Relaxed point defects in ZrNbNi6 (P4/mmm)

Each is one defect in a periodic cell, named by the atoms that it adds and removes. Nearby atoms may have rearranged, and its site needn't be the most stable one. Unless it was free, the lattice is the bulk crystal's, which may come from another functional.

One interstitial N atom (NNb8Ni48Zr8), relaxed in r2SCAN with the lattice free:
65
Lattice="7.3761 0.0119 7.3515 0 -7.4713 7.3395 7.376 -0.0119 -7.3515" pbc="T T T"
Ni 5.528 -0.026 -5.437
Nb 7.385 -0.066 -3.694
Ni 4.288 -1.876 -1.859
Ni 7.337 -1.942 -1.898
Ni 9.222 -0.09 -1.889
Zr 3.636 -0.084 -0.08
Zr 7.349 -3.808 -0.001
Zr 7.354 -0.069 0.005
Zr 11.09 -0.069 0.005
Ni 9.222 -5.611 0.104
Ni 5.536 -1.949 0.106
Ni 9.222 -1.942 0.092
Ni 12.909 -1.949 0.106
Ni 1.846 -1.843 0.498
Ni 9.222 -3.928 1.835
Ni 9.222 -7.443 1.916
Ni 3.71 -5.636 1.862
Ni 7.353 -5.642 1.915
Ni 11.091 -5.642 1.915
Ni 5.512 -3.812 1.884
Ni 7.21 -1.954 1.86
Ni 11.235 -1.954 1.86
Ni 3.741 -1.927 1.903
Ni 14.704 -1.927 1.903
Ni 5.541 -0.014 1.915
Ni 9.222 -1.878 2.965
Ni 9.222 -5.742 3.612
Ni 5.545 -5.641 3.629
Nb 3.707 -3.787 3.631
Ni 5.475 -1.925 3.59
Ni 12.97 -1.925 3.59
Ni 1.846 -1.93 3.653
Nb 3.683 -0.054 3.657
Nb 7.558 -0.199 3.811
Nb 10.887 -0.199 3.811
Nb 7.718 -3.627 3.973
Nb 10.726 -3.627 3.973
Ni 5.575 -7.399 5.41
Ni 12.87 -7.399 5.41
Ni 7.31 -5.738 5.412
Ni 11.135 -5.738 5.412
Ni 3.801 -5.583 5.416
Ni 14.643 -5.583 5.416
Ni 5.512 -3.863 5.419
Ni 12.932 -3.863 5.419
Ni 1.846 -3.808 5.45
Ni 9.222 -1.744 5.422
Ni 1.846 -6.868 5.481
N 9.222 -3.659 5.483
Ni 3.731 -1.93 5.453
Ni 6.781 -1.864 5.492
Zr 7.617 -3.708 7.093
Zr 10.828 -3.708 7.093
Zr 7.432 -0.072 7.272
Ni 9.222 -5.744 7.395
Ni 5.574 -5.626 7.35
Ni 12.87 -5.626 7.35
Zr 3.719 -3.797 7.35
Ni 9.222 -7.321 9.187
Ni 7.359 -5.624 9.213
Ni 5.556 -3.8 9.235
Ni 9.222 -3.8 9.241
Ni 9.222 -5.539 10.918
Ni 5.524 -5.629 10.98
Nb 7.361 -3.775 10.982
